Relaxed structures from a DFT study of these cases:
- (cyclopentadienyl)tris(dimethylamido)hafnium adsorbed on a full inhibitor layer of (dimethylamino)trimethylsilane (bound by SiMe3(NMe2) + H* → SiC3H9* + C2H7N; 2.5 per nm²), less one molecule per cell, on amorphous HfO2 with 6.7 OH per nm²
- the reaction O-H* + HfCp(NMe2)3 → O-Hf(C5H5)(NMe2)2* + HNMe2 (HfCp(NMe2)3 = (cyclopentadienyl)tris(dimethylamido)hafnium) at a full inhibitor layer of (dimethylamino)trimethylsilane (bound by SiMe3(NMe2) + H* → SiC3H9* + C2H7N; 2.5 per nm²), less one molecule per cell, on amorphous HfO2 with 6.7 OH per nm²
- the reaction O-[C3H9Si]* + HfCp(NMe2)3 → O-Hf(C5H5)(NMe2)2* + [C3H9Si]NMe2 (HfCp(NMe2)3 = (cyclopentadienyl)tris(dimethylamido)hafnium) at a full inhibitor layer of (dimethylamino)trimethylsilane (bound by SiMe3(NMe2) + H* → SiC3H9* + C2H7N; 2.5 per nm²) on amorphous HfO2 with 6.7 OH per nm²
- the reaction O-[C3H9Si]* + HfCp(NMe2)3 → O-Hf(C5H5)(NMe2)2* + [C3H9Si]NMe2 (HfCp(NMe2)3 = (cyclopentadienyl)tris(dimethylamido)hafnium) at a full inhibitor layer of (dimethylamino)trimethylsilane (bound by SiMe3(NMe2) + H* → SiC3H9* + C2H7N; 2.5 per nm²), less one molecule per cell, on amorphous HfO2 with 6.7 OH per nm²
- the reaction O-H* + HfCp(NMe2)3 → O-Hf(C5H5)(NMe2)2* + HNMe2 (HfCp(NMe2)3 = (cyclopentadienyl)tris(dimethylamido)hafnium) at a full inhibitor layer of (dimethylamino)trimethylsilane (bound by SiMe3(NMe2) + H* → SiC3H9* + C2H7N; 2.5 per nm²) on amorphous HfO2 with 6.7 OH per nm²
- (cyclopentadienyl)tris(dimethylamido)hafnium adsorbed on a full inhibitor layer of (dimethylamino)trimethylsilane (bound by SiMe3(NMe2) + H* → SiC3H9* + C2H7N; 2.5 per nm²) on amorphous HfO2 with 6.7 OH per nm²

They can include metastable forms and reference structures, such as a clean host or a free molecule. Learned potentials proposed many of the starting structures, and made any amorphous part.

A slab (C18H54Hf29N2O63Si3), relaxed in r2SCAN+rVV10 with the first 49 atoms held:
169
Lattice="11.0452 0 0 -0.3012 10.8186 0 0 0 32.5" pbc="T T F"
H 3.936 6.808 6
O 4.147 7.473 6.655
H 0.503 1.544 7.021
H 2.618 3.776 7.005
O 1.034 0.885 7.479
O 1.971 3.436 7.627
H 6.892 8.544 7.691
O 1.544 9.102 7.869
O 9.528 8.735 8.066
Hf 3.057 7.979 8.209
H 4.377 10.627 8.22
O 2.018 6.307 8.3
O 4.565 9.685 8.312
O 6.901 8.257 8.61
Hf -0.088 9.996 8.559
O 10.165 4.413 8.75
Hf 2.333 1.742 8.914
O 4.261 1.958 8.916
Hf 1.026 4.792 8.981
H 6.879 6.044 8.958
O 9.872 0.572 9.287
O 6.962 5.309 9.578
O 7.571 2.533 9.751
Hf 8.725 8.243 9.782
O 1.72 0.124 9.932
Hf 5.617 9.168 10.042
O 1.548 3.061 10.13
Hf 8.717 4.309 10.109
O 3.958 7.954 10.117
Hf 5.618 2.347 10.356
O 9.403 6.454 10.389
O 10.53 9.066 10.431
O 5.564 0.263 10.567
Hf 8.797 1.012 10.78
O 7.66 9.826 10.836
O 0.983 5.385 10.872
O 5.046 4.194 10.951
O 6.887 7.56 10.973
O 9.74 2.813 11.216
Hf 6.206 5.764 11.69
O 1.466 8.172 11.661
Hf 0.733 10.249 11.7
Hf -0.152 6.857 11.828
Hf 0.517 3.438 11.92
O 7.726 4.499 11.956
O 4.279 2.079 12.061
O 6.846 1.814 12.203
Hf 3.387 7.977 12.179
O 5.192 9.052 12.168
O 9.945 0.171 12.259
O 0.983 1.495 12.356
O 4.136 6.123 12.374
Hf 5.19 0.32 12.639
O 10.304 5.04 12.622
O 2.781 10.181 12.56
Hf 4.023 3.942 12.774
O 9.395 8.092 12.777
Hf 7.362 8.702 12.767
O 2.055 4.074 13.218
O 6.73 6.904 13.467
Hf 7.417 3.176 13.632
O 5.778 4.376 13.566
O 6.639 10.458 13.569
O 0.417 9.885 13.723
O 0.403 6.89 13.92
Hf 10.699 1.034 13.976
O 10.957 3.111 14.241
O 8.778 1.718 14.32
O 3.018 8.128 14.251
O 4.379 0.314 14.493
Hf 10.323 5.138 14.597
Hf 10.095 8.597 14.728
Hf 2.269 10.128 14.705
O 3.828 3.048 14.765
O 8.359 4.669 14.819
O 7.956 8.762 14.821
O 1.515 1.148 15.028
O 6.402 2 15.026
Hf 1.847 3.166 15.133
Hf 7.824 0.171 15.227
H 5.658 4.861 15.248
Hf 7.45 6.613 15.367
Hf 1.897 6.978 15.441
O 9.574 10.535 15.392
O 9.525 6.81 15.61
O 1.014 5.002 15.724
O 0.987 8.664 15.902
Hf 4.683 1.634 16.008
O 5.897 5.369 16.056
O 3.18 10.699 16.617
O 3.285 6.287 16.656
O 6.534 0.291 16.862
O 2.708 2.665 17.021
O 6.981 7.62 16.982
H 0.452 0.336 17.271
H 6.211 3.264 17.354
H 2.578 10.671 17.369
O 5.263 3.117 17.479
Hf 4.394 5.08 17.721
H 6.48 7.155 17.671
H 0.841 6.439 17.844
H 10.731 3.044 17.927
H 8.466 9.057 17.879
H 9.049 10.734 17.915
H 7.961 4.078 18.11
H 8.801 5.625 18.122
C 0.99 0.465 18.211
Si 1.893 2.105 18.375
C 8.379 10.015 18.394
H 1.238 10.358 18.408
Si 6.637 10.674 18.427
H 0.737 4.326 18.533
H 2.872 8.104 18.509
C 0.473 3.279 18.656
C 0.922 7.049 18.733
H 5.378 8.544 18.735
C 8.337 4.868 18.765
O 5.749 6.026 18.789
H 4.343 9.96 18.877
H 0.241 0.501 19.01
C 1.994 7.897 19.103
C 5.327 9.558 19.126
H 7.757 2.09 19.172
H 3.89 1.101 19.347
O 3.222 4.939 19.297
H 9.127 4.423 19.374
H 8.75 9.895 19.416
C 7.001 1.374 19.506
H 6.043 1.889 19.547
H 0.035 3.142 19.647
C 3.148 1.813 19.722
Si 6.991 5.652 19.809
H 10.137 6.442 19.81
C -0.003 7.023 19.792
H 8.224 7.789 19.807
H 3.669 2.714 20.037
H 5.402 9.522 20.215
C 1.711 8.409 20.394
H 7.266 1.078 20.525
H 2.678 1.343 20.589
Hf 2.148 5.945 20.623
C 7.681 7.216 20.558
H 5.98 3.577 20.708
C 0.481 7.863 20.824
H 4.732 7.361 20.856
H 6.901 7.855 20.968
H 2.342 9.081 20.957
C 6.378 4.498 21.136
H 8.374 6.986 21.372
H 10.055 3.791 21.713
N 0.906 4.731 21.686
H 5.576 4.958 21.717
H 1.222 2.635 21.83
H 7.186 4.218 21.818
H 10.03 5.562 21.791
H 0.008 8.035 21.78
H 2.692 3.619 21.905
C 4.479 7.357 21.92
C 10.577 4.678 22.113
C 1.637 3.585 22.199
N 3.378 6.463 22.18
H 4.252 8.398 22.215
H 5.382 7.06 22.473
H 10.502 4.616 23.209
H 1.609 3.552 23.298
C 3.035 6.468 23.585
H 2.187 5.811 23.779
H 2.767 7.479 23.936
H 3.882 6.131 24.202

A slab (C9H38Hf28O63Si3), relaxed in r2SCAN+rVV10 with the first 49 atoms held:
141
Lattice="11.0452 0 0 -0.3012 10.8186 0 0 0 30" pbc="T T F"
H 3.936 6.808 6
O 4.147 7.473 6.655
H 0.503 1.544 7.021
H 2.618 3.776 7.005
O 1.034 0.885 7.479
O 1.971 3.436 7.627
H 6.892 8.544 7.691
O 1.544 9.102 7.87
O 9.528 8.735 8.066
Hf 3.057 7.979 8.209
H 4.377 10.627 8.22
O 2.018 6.307 8.3
O 4.565 9.685 8.312
O 6.901 8.257 8.61
Hf -0.088 9.996 8.559
O 10.165 4.413 8.75
Hf 2.333 1.742 8.914
O 4.261 1.958 8.916
Hf 1.026 4.792 8.981
H 6.879 6.044 8.958
O 9.872 0.572 9.287
O 6.962 5.309 9.578
O 7.571 2.533 9.751
Hf 8.725 8.243 9.782
O 1.72 0.124 9.932
Hf 5.617 9.168 10.042
O 1.548 3.061 10.13
Hf 8.717 4.309 10.109
O 3.958 7.954 10.117
Hf 5.618 2.347 10.356
O 9.403 6.454 10.389
O 10.53 9.066 10.431
O 5.564 0.263 10.567
Hf 8.797 1.012 10.78
O 7.66 9.826 10.836
O 0.983 5.385 10.872
O 5.046 4.194 10.951
O 6.887 7.56 10.973
O 9.74 2.813 11.216
Hf 6.206 5.764 11.69
O 1.466 8.172 11.661
Hf 0.733 10.249 11.7
Hf -0.152 6.857 11.828
Hf 0.517 3.438 11.92
O 7.726 4.499 11.956
O 4.279 2.079 12.061
O 6.846 1.814 12.203
Hf 3.387 7.977 12.179
O 5.192 9.052 12.168
O 9.968 0.182 12.263
O 4.183 6.126 12.35
O 1.001 1.495 12.353
Hf 5.172 0.304 12.637
O 10.287 5.047 12.602
O 2.786 10.192 12.568
Hf 7.387 8.705 12.742
Hf 4.04 3.956 12.816
O 9.405 8.108 12.789
O 2.07 4.014 13.152
O 6.758 6.889 13.474
O 6.713 10.473 13.463
Hf 7.487 3.153 13.583
O 5.806 4.311 13.606
O 0.444 9.915 13.735
O 0.365 6.895 13.934
Hf 10.794 1.074 13.998
O -0.058 3.167 14.214
O 2.992 8.098 14.243
O 8.863 1.752 14.291
Hf 10.216 5.167 14.587
O 4.214 10.811 14.552
O 3.853 2.776 14.822
O 8.288 4.678 14.833
Hf 10.136 8.608 14.75
O 7.934 8.79 14.84
Hf 2.254 10.067 14.76
O 6.494 1.877 14.953
H 5.786 4.808 15.011
Hf 7.904 0.164 15.129
O 1.549 1.244 15.094
Hf 1.867 3.359 15.115
O 3.216 5.22 15.161
Hf 7.381 6.686 15.372
Hf 1.902 6.814 15.392
O 9.618 10.542 15.404
O 9.425 6.853 15.622
O 0.754 5.05 15.805
Hf 4.826 1.452 15.91
O 5.887 5.253 15.925
O 0.987 8.641 15.871
O 3.098 10.798 16.681
O 6.715 0.138 16.841
O 6.411 7.643 16.822
H 6.321 8.6 16.796
Hf 4.179 4.862 16.96
O 2.53 3.446 17.193
O 2.89 6.584 17.244
H 2.743 0.154 17.363
O 5.121 2.924 17.426
H 0.689 1.027 17.523
H 6.039 3.066 17.684
H 8.682 2.162 17.867
H 10.481 4.085 17.986
H 7.701 4.785 17.957
H 3.039 7.154 18.002
H 9.129 9.944 18.089
Si 7.239 0.198 18.424
H 8.085 6.45 18.388
H 7.897 8.713 18.403
C 1.01 1.343 18.52
Si 1.654 3.102 18.578
C 8.084 1.845 18.729
C 0.204 4.258 18.741
H 0.511 5.302 18.653
O 4.87 5.487 18.695
C 8.24 9.709 18.684
C 7.766 5.489 18.793
H 1.743 0.624 18.901
H 7.404 2.66 18.983
H 0.144 1.262 19.182
H 4.848 9.964 19.223
H 5.089 0.904 19.368
C 5.73 0.027 19.499
H 8.56 5.13 19.452
H 8.772 1.758 19.574
H 10.789 4.115 19.723
Si 6.136 5.664 19.712
H 8.547 9.682 19.734
H 6.079 8.115 19.774
H 3.65 2.67 19.986
C 2.758 3.294 20.062
H 3.092 4.324 20.191
C 6.061 7.334 20.534
H 6.011 3.334 20.633
H 5.681 10.77 20.559
H 2.213 2.996 20.963
C 6.051 4.346 21.044
H 5.147 7.449 21.121
H 6.911 7.497 21.202
H 6.929 4.405 21.693
H 5.166 4.474 21.67

A slab (C9H38Hf28O63Si3), relaxed in r2SCAN+rVV10 with the first 49 atoms held:
141
Lattice="11.0452 0 0 -0.3012 10.8186 0 0 0 30" pbc="T T F"
H 3.936 6.808 6
O 4.147 7.473 6.655
H 0.503 1.544 7.021
H 2.618 3.776 7.005
O 1.034 0.885 7.479
O 1.971 3.436 7.627
H 6.892 8.544 7.691
O 1.544 9.102 7.87
O 9.528 8.735 8.066
Hf 3.057 7.979 8.209
H 4.377 10.627 8.22
O 2.018 6.307 8.3
O 4.565 9.685 8.312
O 6.901 8.257 8.61
Hf -0.088 9.996 8.559
O 10.165 4.413 8.75
Hf 2.333 1.742 8.914
O 4.261 1.958 8.916
Hf 1.026 4.792 8.981
H 6.879 6.044 8.958
O 9.872 0.572 9.287
O 6.962 5.309 9.578
O 7.571 2.533 9.751
Hf 8.725 8.243 9.782
O 1.72 0.124 9.932
Hf 5.617 9.168 10.042
O 1.548 3.061 10.13
Hf 8.717 4.309 10.109
O 3.958 7.954 10.117
Hf 5.618 2.347 10.356
O 9.403 6.454 10.389
O 10.53 9.066 10.431
O 5.564 0.263 10.567
Hf 8.797 1.012 10.78
O 7.66 9.826 10.836
O 0.983 5.385 10.872
O 5.046 4.194 10.951
O 6.887 7.56 10.973
O 9.74 2.813 11.216
Hf 6.206 5.764 11.69
O 1.466 8.172 11.661
Hf 0.733 10.249 11.7
Hf -0.152 6.857 11.828
Hf 0.517 3.438 11.92
O 7.726 4.499 11.956
O 4.279 2.079 12.061
O 6.846 1.814 12.203
Hf 3.387 7.977 12.179
O 5.192 9.052 12.168
O 9.969 0.183 12.261
O 0.998 1.495 12.349
O 4.183 6.126 12.348
Hf 5.168 0.302 12.639
O 10.289 5.047 12.602
O 2.788 10.195 12.567
Hf 7.385 8.705 12.745
Hf 4.04 3.955 12.815
O 9.404 8.107 12.793
O 2.07 4.017 13.153
O 6.754 6.889 13.47
O 6.71 10.472 13.474
Hf 7.49 3.148 13.58
O 5.809 4.308 13.602
O 0.443 9.914 13.732
O 0.37 6.891 13.932
Hf 10.794 1.074 13.997
O -0.054 3.168 14.215
O 2.992 8.105 14.24
O 8.864 1.749 14.29
O 4.509 0.006 14.557
Hf 10.227 5.164 14.59
O 3.858 2.781 14.816
O 8.294 4.682 14.825
Hf 10.135 8.607 14.752
O 7.928 8.781 14.847
Hf 2.251 10.077 14.758
O 6.499 1.881 14.964
H 5.792 4.791 15
Hf 7.903 0.163 15.142
O 1.561 1.243 15.078
Hf 1.873 3.361 15.115
O 3.218 5.231 15.153
Hf 7.396 6.666 15.361
Hf 1.907 6.823 15.389
O 9.616 10.537 15.396
O 9.435 6.849 15.626
O 0.754 5.054 15.826
Hf 4.827 1.464 15.917
O 5.897 5.241 15.913
O 0.984 8.645 15.871
O 3.087 10.807 16.686
O 6.698 0.128 16.84
H 6.326 8.527 16.806
O 6.464 7.577 16.867
Hf 4.192 4.889 16.954
H 10.477 2.934 17.216
O 2.562 3.475 17.171
O 2.942 6.637 17.211
H 2.749 0.121 17.392
H 0.24 1.365 17.369
O 5.121 2.94 17.426
H 6.035 3.055 17.711
C 0.03 2.306 17.884
H 7.57 4.368 18.002
H 3.033 7.166 18.007
H 8.185 8.674 18.11
H 9.161 10.155 18.088
H 8.074 5.996 18.426
Si 1.575 3.172 18.483
Si 6.779 10.712 18.452
H 8.157 2.124 18.58
H 0.741 5.487 18.602
C 8.313 9.655 18.569
O 4.823 5.499 18.728
H 10.447 2.079 18.75
C 7.683 5.062 18.84
H 5.012 9.015 18.855
H 4.42 10.668 19.081
C 7.502 1.537 19.23
H 2.601 1.038 19.302
C 1.13 4.769 19.326
C 5.265 9.998 19.262
H 6.619 2.133 19.456
H 8.448 4.652 19.506
H 8.58 9.503 19.618
C 2.498 2.063 19.667
H 3.504 2.453 19.842
H 1.994 5.215 19.827
Si 6.086 5.442 19.764
H 6.726 7.822 19.984
H 0.359 4.594 20.082
H 8.038 1.392 20.173
H 5.393 9.898 20.342
H 1.984 2.008 20.63
H 5.408 3.197 20.683
C 6.358 7.053 20.661
C 5.703 4.168 21.084
H 5.441 7.416 21.131
H 7.104 6.915 21.45
H 6.559 4.009 21.745
H 4.872 4.528 21.697

A slab (C20H61Hf29N3O63Si3), relaxed in r2SCAN+rVV10 with the first 49 atoms held:
179
Lattice="11.0452 0 0 -0.3012 10.8186 0 0 0 32.5" pbc="T T F"
H 3.936 6.808 6
O 4.147 7.473 6.655
H 0.503 1.544 7.021
H 2.618 3.776 7.005
O 1.034 0.885 7.479
O 1.971 3.436 7.627
H 6.892 8.544 7.691
O 1.544 9.102 7.869
O 9.528 8.735 8.066
Hf 3.057 7.979 8.209
H 4.377 10.627 8.22
O 2.018 6.307 8.3
O 4.565 9.685 8.312
O 6.901 8.257 8.61
Hf -0.088 9.996 8.559
O 10.165 4.413 8.75
Hf 2.333 1.742 8.914
O 4.261 1.958 8.916
Hf 1.026 4.792 8.981
H 6.879 6.044 8.958
O 9.872 0.572 9.287
O 6.962 5.309 9.578
O 7.571 2.533 9.751
Hf 8.725 8.243 9.782
O 1.72 0.124 9.932
Hf 5.617 9.168 10.042
O 1.548 3.061 10.13
Hf 8.717 4.309 10.109
O 3.958 7.954 10.117
Hf 5.618 2.347 10.356
O 9.403 6.454 10.389
O 10.53 9.066 10.431
O 5.564 0.263 10.567
Hf 8.797 1.012 10.78
O 7.66 9.826 10.836
O 0.983 5.385 10.872
O 5.046 4.194 10.951
O 6.887 7.56 10.973
O 9.74 2.813 11.216
Hf 6.206 5.764 11.69
O 1.466 8.172 11.661
Hf 0.733 10.249 11.7
Hf -0.152 6.857 11.828
Hf 0.517 3.438 11.92
O 7.726 4.499 11.956
O 4.279 2.079 12.061
O 6.846 1.814 12.203
Hf 3.387 7.977 12.179
O 5.192 9.052 12.168
O 9.979 0.179 12.257
O 1.01 1.496 12.345
O 4.193 6.132 12.353
Hf 5.161 0.3 12.636
O 10.277 5.045 12.601
O 2.797 10.188 12.579
Hf 7.386 8.699 12.738
Hf 4.047 3.959 12.818
O 9.408 8.109 12.781
O 2.068 4.058 13.124
O 6.711 10.471 13.45
O 6.755 6.89 13.48
Hf 7.468 3.167 13.592
O 5.8 4.319 13.652
O 0.46 9.911 13.727
O 0.355 6.883 13.938
Hf 10.799 1.072 13.985
O -0.048 3.164 14.19
O 8.867 1.769 14.282
O 3.013 8.089 14.253
O 4.535 0.009 14.568
Hf 10.219 5.171 14.587
O 3.826 2.721 14.666
Hf 10.161 8.596 14.74
O 7.941 8.776 14.827
Hf 2.272 10.057 14.75
O 8.273 4.7 14.865
O 6.515 1.877 15.037
Hf 7.914 0.157 15.106
O 1.569 1.234 15.064
Hf 1.877 3.357 15.06
H 5.687 4.904 15.169
O 3.247 5.133 15.178
Hf 7.403 6.713 15.385
Hf 1.948 6.78 15.424
O 9.626 10.536 15.376
O 9.444 6.854 15.642
O 0.751 5.01 15.812
Hf 4.761 1.545 15.873
O 0.994 8.648 15.863
O 5.804 5.408 16.035
O 3.435 0.035 16.696
H 6.553 8.636 16.915
O 6.585 10.784 16.872
O 6.636 7.676 16.968
O 2.61 3.327 17.123
Hf 4.054 5.028 17.104
H 10.844 1.56 17.206
H 8.735 2.27 17.247
H 6.117 3.299 17.224
O 2.791 6.568 17.216
O 5.187 3.067 17.345
H 2.784 0.22 17.377
H 0.995 0.339 17.501
C 0.578 1.26 17.907
H 9.492 10.05 17.92
H 10.888 4.171 18.115
C 8.322 2.016 18.23
H 7.08 5.277 18.169
H 2.253 9.053 18.224
Si 7.605 0.287 18.318
Si 1.719 2.664 18.356
H 7.527 2.73 18.442
H 8.316 8.845 18.428
H 8.683 4.604 18.514
H 8.435 6.347 18.531
C 8.669 9.861 18.613
H 2.478 6.889 18.715
H 3.891 8.626 18.684
H 0.076 1.001 18.847
C 7.976 5.389 18.782
H 0.424 7.756 18.846
C 0.554 4.004 18.928
H 9.111 2.185 18.967
H 1.054 4.957 19.096
O 4.419 5.566 19.12
H 6.526 7.342 19.148
C 2.879 8.757 19.069
H 3.365 1.062 19.225
H 5.649 1.178 19.452
C 6.294 0.315 19.635
C 2.943 2 19.596
N 2.376 7.465 19.596
H 9.07 9.921 19.63
H 5.359 10.247 19.619
H 3.775 2.696 19.707
H -0.006 3.722 19.823
C 0.922 7.582 19.807
H 2.874 9.518 19.848
H 0.525 6.67 20.247
C 6.552 7.672 20.186
H 5.747 8.391 20.322
H 7.496 8.191 20.379
H 6.259 3.209 20.461
H 0.695 8.422 20.465
H 6.71 0.422 20.639
H 2.509 1.796 20.577
Si 7.618 5.262 20.595
H 1.93 4.059 20.801
Hf 4.014 6.397 20.848
H 7.894 2.874 21.027
H 10.015 5.095 21.027
C 7.055 3.57 21.113
N 6.387 6.509 21.111
H 9.481 6.732 21.373
H 4.398 3.32 21.524
C 9.215 5.678 21.489
C 2.528 4.515 21.566
N 4.045 8.353 21.848
C 3.824 4.123 21.95
H 5.964 9.279 21.996
H 2.442 9.743 21.964
H 6.703 3.535 22.146
H 1.953 8.056 22.088
H 4.598 10.381 22.064
C 2.138 5.599 22.393
H 1.182 6.099 22.36
C 2.741 8.753 22.351
C 4.942 9.375 22.351
C 6.71 6.866 22.524
H 9.208 5.444 22.554
H 7.55 7.565 22.567
C 4.236 4.969 23.003
H 5.852 7.307 23.022
H 6.993 5.966 23.069
C 3.19 5.867 23.29
H 5.177 4.913 23.525
H 2.738 8.847 23.453
H 4.983 9.369 23.458
H 3.213 6.653 24.028

A slab (C15H46Hf29N2O63Si2), relaxed in r2SCAN+rVV10 with the first 49 atoms held:
157
Lattice="11.0452 0 0 -0.3012 10.8186 0 0 0 32.5" pbc="T T F"
H 3.936 6.808 6
O 4.147 7.473 6.655
H 0.503 1.544 7.021
H 2.618 3.776 7.005
O 1.034 0.885 7.479
O 1.971 3.436 7.627
H 6.892 8.544 7.691
O 1.544 9.102 7.869
O 9.528 8.735 8.066
Hf 3.057 7.979 8.209
H 4.377 10.627 8.22
O 2.018 6.307 8.3
O 4.565 9.685 8.312
O 6.901 8.257 8.61
Hf -0.088 9.996 8.559
O 10.165 4.413 8.75
Hf 2.333 1.742 8.914
O 4.261 1.958 8.916
Hf 1.026 4.792 8.981
H 6.879 6.044 8.958
O 9.872 0.572 9.287
O 6.962 5.309 9.578
O 7.571 2.533 9.751
Hf 8.725 8.243 9.782
O 1.72 0.124 9.932
Hf 5.617 9.168 10.042
O 1.548 3.061 10.13
Hf 8.717 4.309 10.109
O 3.958 7.954 10.117
Hf 5.618 2.347 10.356
O 9.403 6.454 10.389
O 10.53 9.066 10.431
O 5.564 0.263 10.567
Hf 8.797 1.012 10.78
O 7.66 9.826 10.836
O 0.983 5.385 10.872
O 5.046 4.194 10.951
O 6.887 7.56 10.973
O 9.74 2.813 11.216
Hf 6.206 5.764 11.69
O 1.466 8.172 11.661
Hf 0.733 10.249 11.7
Hf -0.152 6.857 11.828
Hf 0.517 3.438 11.92
O 7.726 4.499 11.956
O 4.279 2.079 12.061
O 6.846 1.814 12.203
Hf 3.387 7.977 12.179
O 5.192 9.052 12.168
O 9.964 0.18 12.262
O 0.996 1.492 12.341
O 4.186 6.129 12.35
Hf 5.179 0.306 12.644
O 10.283 5.049 12.599
O 2.786 10.193 12.576
Hf 7.384 8.698 12.748
Hf 4.044 3.957 12.816
O 9.404 8.105 12.798
O 2.069 4.028 13.135
O 6.753 6.891 13.479
O 6.72 10.469 13.467
Hf 7.48 3.157 13.582
O 5.807 4.319 13.621
O 0.442 9.906 13.729
O 0.373 6.883 13.94
Hf 10.785 1.068 13.988
O -0.061 3.163 14.19
O 2.987 8.089 14.248
O 8.858 1.755 14.314
Hf 10.218 5.164 14.586
O 4.227 10.787 14.565
O 3.842 2.763 14.755
O 8.285 4.684 14.848
Hf 10.141 8.605 14.752
Hf 2.254 10.068 14.751
O 6.476 1.864 14.921
O 7.924 8.779 14.858
O 1.555 1.237 15.05
Hf 7.896 0.165 15.142
Hf 1.862 3.351 15.08
H 5.771 4.846 15.051
O 3.206 5.208 15.153
Hf 7.406 6.692 15.388
Hf 1.906 6.806 15.408
O 9.613 10.535 15.386
O 9.446 6.848 15.627
O 0.741 5.023 15.82
Hf 4.804 1.484 15.884
O 0.985 8.647 15.874
O 5.866 5.308 15.955
O 3.371 0.053 16.674
O 6.791 0.241 16.915
Hf 4.148 4.872 16.977
O 6.609 7.567 16.983
O 2.571 3.399 17.127
H 6.609 8.52 17.102
H 10.671 2.15 17.242
O 2.88 6.575 17.248
H 2.724 0.246 17.358
H 0.763 0.834 17.435
H 8.285 2.801 17.404
O 5.146 2.95 17.359
H 6.067 3.118 17.586
C 0.368 1.725 17.925
H 9.346 10.298 17.877
H 2.85 6.951 18.164
H 2.78 9.104 18.256
Si 7.472 0.603 18.392
C 8.066 2.398 18.4
Si 1.655 2.965 18.449
H 0.116 4.881 18.385
H 8.184 9.201 18.632
C 8.577 10.222 18.649
H 4.456 8.799 18.694
H 10.874 1.4 18.818
H 7.332 3.053 18.884
O 4.561 5.241 18.887
H 8.977 2.503 18.991
C 0.805 4.474 19.129
H 7.133 5.849 19.087
C 3.45 8.92 19.103
H 3.127 1.188 19.347
H 1.527 5.258 19.363
H 8.193 7.21 19.437
H 1.001 8.106 19.39
H 5.36 1.043 19.6
H 9.062 10.373 19.618
C 2.793 2.171 19.689
H 3.435 9.814 19.743
C 6.255 0.446 19.784
H 3.68 2.792 19.819
N 3.031 7.728 19.835
C 7.462 6.521 19.879
H 0.24 4.248 20.038
H 5.657 10.231 19.955
C 1.649 7.898 20.255
N 6.33 7.237 20.444
Hf 4.486 6.36 20.451
H 7.993 5.933 20.649
H 6.719 0.818 20.703
H 2.314 2.031 20.662
H 1.265 7.003 20.743
H 1.538 8.743 20.952
H 7.472 8.901 21.05
H 4.811 3.453 21.547
H 2.278 4.36 21.527
C 6.767 8.167 21.463
H 5.924 8.727 21.875
C 4.464 4.383 21.97
C 3.129 4.862 21.96
H 7.28 7.66 22.299
C 5.266 5.34 22.637
C 3.115 6.113 22.62
H 6.332 5.275 22.794
H 2.251 6.738 22.78
C 4.43 6.404 23.041
H 4.746 7.297 23.559
